Relaxed surfaces of LaPdIn (P-62m)

Miller indices refer to the conventional cell with roughly a = 7.8 Å, c = 4.2 Å. A slab's termination, or an adsorbate's site, needn't be the most stable one. Unless it was free, the lattice is the bulk crystal's, which may come from another functional.

A (11-21) slab (9 In, 9 La and 9 Pd atoms), relaxed in RPBE with the first 14 atoms held:
27
Lattice="8.9657 0 0 -1.5269 8.8347 0 0 0 22.8613" pbc="T T F"
In 1.616 1.919 6.589
Pd 3.368 4 6.784
In 6.135 4.737 7.198
In 3.623 6.852 7.198
La 6.915 8.213 7.254
La 4.936 1.47 7.78
La 0.608 5.114 7.78
Pd 7.974 2.322 8.008
Pd 0.93 8.253 8.008
In 3.618 4.297 9.452
Pd 5.468 6.494 9.468
La 1.444 1.715 9.971
In 7.116 0.436 10.196
In -0.783 7.086 10.196
La 6.888 3.823 10.568
La 2.595 7.438 10.568
Pd 4.487 1.764 10.894
Pd 0.974 4.722 10.894
Pd 7.411 8.802 12.337
In 5.55 6.591 12.481
La 3.397 4.034 12.722
In 2.627 0.599 13.117
In 0.143 2.69 13.117
La 6.077 0.893 13.374
Pd 6.579 4.024 13.419
La -0.155 6.141 13.374
Pd 2.845 7.168 13.419

A (11-21) slab with C added as an adsorbate (1 C, 9 In, 9 La and 9 Pd atoms), relaxed in RPBE with the first 16 atoms held:
28
Lattice="8.9657 0 0 -1.5269 8.8347 0 0 0 22.8613" pbc="T T F"
Pd 6.591 4.036 6.881
Pd 2.854 7.182 6.881
La 6.089 0.903 6.968
La -0.147 6.154 6.968
In 2.626 0.621 7.206
In 0.164 2.694 7.206
La 3.405 4.044 7.628
In 5.558 6.601 7.861
Pd 7.419 8.811 8.02
Pd 4.483 1.775 9.452
Pd 0.985 4.72 9.452
La 6.912 3.813 9.704
La 2.581 7.46 9.704
In 7.116 0.436 10.165
In -0.783 7.086 10.165
La 1.444 1.715 10.391
Pd 5.469 6.542 10.758
In 3.663 4.347 10.877
Pd 7.404 2.582 12.331
Pd 1.1 8.075 12.38
La 4.824 1.404 12.519
C 0.414 2.083 12.621
La 0.72 4.724 12.674
In 6.108 4.942 13.068
La 7.102 8.521 13.138
In 3.71 6.868 13.151
Pd 3.469 4.032 13.632
In 2.016 1.749 14.198

A (11-21) slab with C added as an adsorbate (1 C, 9 In, 9 La and 9 Pd atoms), relaxed in RPBE with the first 16 atoms held:
28
Lattice="8.9657 0 0 -1.5269 8.8347 0 0 0 22.8613" pbc="T T F"
Pd 6.591 4.036 6.881
Pd 2.854 7.182 6.881
La 6.089 0.903 6.968
La -0.147 6.154 6.968
In 2.626 0.621 7.206
In 0.164 2.694 7.206
La 3.405 4.044 7.628
In 5.558 6.601 7.861
Pd 7.419 8.811 8.02
Pd 4.483 1.775 9.452
Pd 0.985 4.72 9.452
La 6.912 3.813 9.704
La 2.581 7.46 9.704
In 7.116 0.436 10.165
In -0.783 7.086 10.165
La 1.444 1.715 10.391
In 3.712 4.269 10.866
Pd 5.541 6.467 10.872
Pd 7.924 2.302 12.331
C 2.257 7.529 12.26
Pd 0.47 8.536 12.438
La 4.826 1.067 12.581
La 0.845 5.38 12.568
In 6.302 4.565 13.153
La 6.778 8.254 13.197
In 3.952 6.59 13.396
Pd 3.509 3.854 13.549
In 1.453 2.123 13.787

A (11-21) slab with C added as an adsorbate (1 C, 9 In, 9 La and 9 Pd atoms), relaxed in RPBE with the first 14 atoms held:
28
Lattice="8.9657 0 0 -1.5269 8.8347 0 0 0 22.8613" pbc="T T F"
In 1.616 1.919 6.589
Pd 3.368 4 6.784
In 6.135 4.737 7.198
In 3.623 6.852 7.198
La 6.915 8.213 7.254
La 4.936 1.47 7.78
La 0.608 5.114 7.78
Pd 7.974 2.322 8.008
Pd 0.93 8.253 8.008
In 3.618 4.297 9.452
Pd 5.468 6.494 9.468
La 1.444 1.715 9.971
In 7.116 0.436 10.196
In -0.783 7.086 10.196
La 6.85 3.777 10.577
La 2.601 7.476 10.67
Pd 4.461 1.788 10.949
Pd 0.927 4.724 10.867
Pd 8.915 0.038 12.306
In 5.757 6.567 12.318
La 3.351 4.417 12.846
C 3.606 6.974 12.853
In 0.045 2.738 13.114
In 2.483 0.863 13.237
La 5.903 0.558 13.438
Pd 6.518 4.013 13.39
La -0.2 6.172 13.499
Pd 2.086 7.38 14.182

A (11-21) slab with C added as an adsorbate (1 C, 9 In, 9 La and 9 Pd atoms), relaxed in RPBE with the first 16 atoms held:
28
Lattice="8.9657 0 0 -1.5269 8.8347 0 0 0 22.8613" pbc="T T F"
Pd 6.591 4.036 6.881
Pd 2.854 7.182 6.881
La 6.089 0.903 6.968
La -0.147 6.154 6.968
In 2.626 0.621 7.206
In 0.164 2.694 7.206
La 3.405 4.044 7.628
In 5.558 6.601 7.861
Pd 7.419 8.811 8.02
Pd 4.483 1.775 9.452
Pd 0.985 4.72 9.452
La 6.912 3.813 9.704
La 2.581 7.46 9.704
In 7.116 0.436 10.165
In -0.783 7.086 10.165
La 1.444 1.715 10.391
In 3.601 4.323 10.827
Pd 5.411 6.461 10.789
C 7.248 5.925 11.98
Pd 7.922 2.187 12.381
Pd 1.042 8.261 12.361
La 4.845 1.349 12.536
La 0.466 5.059 12.556
In 3.587 6.728 13.1
La 6.84 8.027 13.141
In 6.036 4.455 13.273
Pd 3.296 3.848 13.474
In 1.529 1.807 13.754

A (11-21) slab (9 In, 9 La and 9 Pd atoms), relaxed in RPBE with the first 16 atoms held:
27
Lattice="8.9657 0 0 -1.5269 8.8347 0 0 0 22.8613" pbc="T T F"
Pd 6.591 4.036 6.881
Pd 2.854 7.182 6.881
La 6.089 0.903 6.968
La -0.147 6.154 6.968
In 2.626 0.621 7.206
In 0.164 2.694 7.206
La 3.405 4.044 7.628
In 5.558 6.601 7.861
Pd 7.419 8.811 8.02
Pd 4.483 1.775 9.452
Pd 0.985 4.72 9.452
La 6.912 3.813 9.704
La 2.581 7.46 9.704
In 7.116 0.436 10.165
In -0.783 7.086 10.165
La 1.444 1.715 10.391
In 3.658 4.343 10.83
Pd 5.483 6.508 10.799
Pd 7.981 2.324 12.34
Pd 0.937 8.254 12.343
La 4.932 1.482 12.564
La 0.623 5.107 12.566
In 6.133 4.76 13.13
In 3.649 6.857 13.131
La 6.923 8.216 13.111
Pd 3.367 4.004 13.499
In 1.632 1.922 13.771

A (11-21) slab with CH3 added as an adsorbate (1 C, 3 H, 9 In, 9 La and 9 Pd atoms), relaxed in RPBE with the first 16 atoms held:
31
Lattice="8.9657 0 0 -1.5269 8.8347 0 0 0 22.8613" pbc="T T F"
Pd 6.591 4.036 6.881
Pd 2.854 7.182 6.881
La 6.089 0.903 6.968
La -0.147 6.154 6.968
In 2.626 0.621 7.206
In 0.164 2.694 7.206
La 3.405 4.044 7.628
In 5.558 6.601 7.861
Pd 7.419 8.811 8.02
Pd 4.483 1.775 9.452
Pd 0.985 4.72 9.452
La 6.912 3.813 9.704
La 2.581 7.46 9.704
In 7.116 0.436 10.165
In -0.783 7.086 10.165
La 1.444 1.715 10.391
In 3.603 4.356 10.822
Pd 5.507 6.506 10.816
Pd 1.01 8.344 12.242
Pd 7.94 2.39 12.34
La 4.932 1.475 12.555
La 0.548 5.211 12.733
In 6.031 4.673 13.008
In 3.686 6.861 13.111
La 7.007 8.127 13.21
Pd 3.305 4.03 13.499
In 1.578 1.963 13.74
C -0.738 6.451 14.886
H -0.157 7.338 15.225
H -0.246 5.589 15.384
H 7.24 6.494 15.395

A (11-21) slab with CH3 added as an adsorbate (1 C, 3 H, 9 In, 9 La and 9 Pd atoms), relaxed in RPBE with the first 16 atoms held:
31
Lattice="8.9657 0 0 -1.5269 8.8347 0 0 0 22.8613" pbc="T T F"
Pd 6.591 4.036 6.881
Pd 2.854 7.182 6.881
La 6.089 0.903 6.968
La -0.147 6.154 6.968
In 2.626 0.621 7.206
In 0.164 2.694 7.206
La 3.405 4.044 7.628
In 5.558 6.601 7.861
Pd 7.419 8.811 8.02
Pd 4.483 1.775 9.452
Pd 0.985 4.72 9.452
La 6.912 3.813 9.704
La 2.581 7.46 9.704
In 7.116 0.436 10.165
In -0.783 7.086 10.165
La 1.444 1.715 10.391
In 3.668 4.358 10.812
Pd 5.481 6.511 10.771
Pd 7.936 2.359 12.275
Pd 0.967 8.226 12.277
La 4.91 1.496 12.531
La 0.638 5.1 12.532
In 6.112 4.783 13.112
In 3.672 6.839 13.113
La 6.967 8.28 13.195
Pd 3.335 3.966 13.502
In 1.57 1.861 13.778
C 0.518 0.659 15.549
H 8.389 0.77 15.675
H -0.712 8.437 15.704
H 0.962 1.212 16.391

A (11-21) slab with CH3 added as an adsorbate (1 C, 3 H, 9 In, 9 La and 9 Pd atoms), relaxed in RPBE with the first 14 atoms held:
31
Lattice="8.9657 0 0 -1.5269 8.8347 0 0 0 22.8613" pbc="T T F"
In 1.616 1.919 6.589
Pd 3.368 4 6.784
In 6.135 4.737 7.198
In 3.623 6.852 7.198
La 6.915 8.213 7.254
La 4.936 1.47 7.78
La 0.608 5.114 7.78
Pd 7.974 2.322 8.008
Pd 0.93 8.253 8.008
In 3.618 4.297 9.452
Pd 5.468 6.494 9.468
La 1.444 1.715 9.971
In 7.116 0.436 10.196
In -0.783 7.086 10.196
La 6.891 3.835 10.572
La 2.607 7.398 10.558
Pd 4.472 1.729 10.869
Pd 0.973 4.703 10.864
Pd 7.353 8.781 12.342
In 5.555 6.548 12.481
La 3.451 3.963 12.817
In 2.571 0.48 13.013
In 0.086 2.678 13.055
La 6.004 0.926 13.416
La -0.197 6.045 13.364
Pd 2.837 7.097 13.391
Pd 6.446 3.941 13.522
C 5.026 3.042 15.214
H 3.946 3.267 15.373
H 5.124 2.036 15.686
H 5.549 3.717 15.915
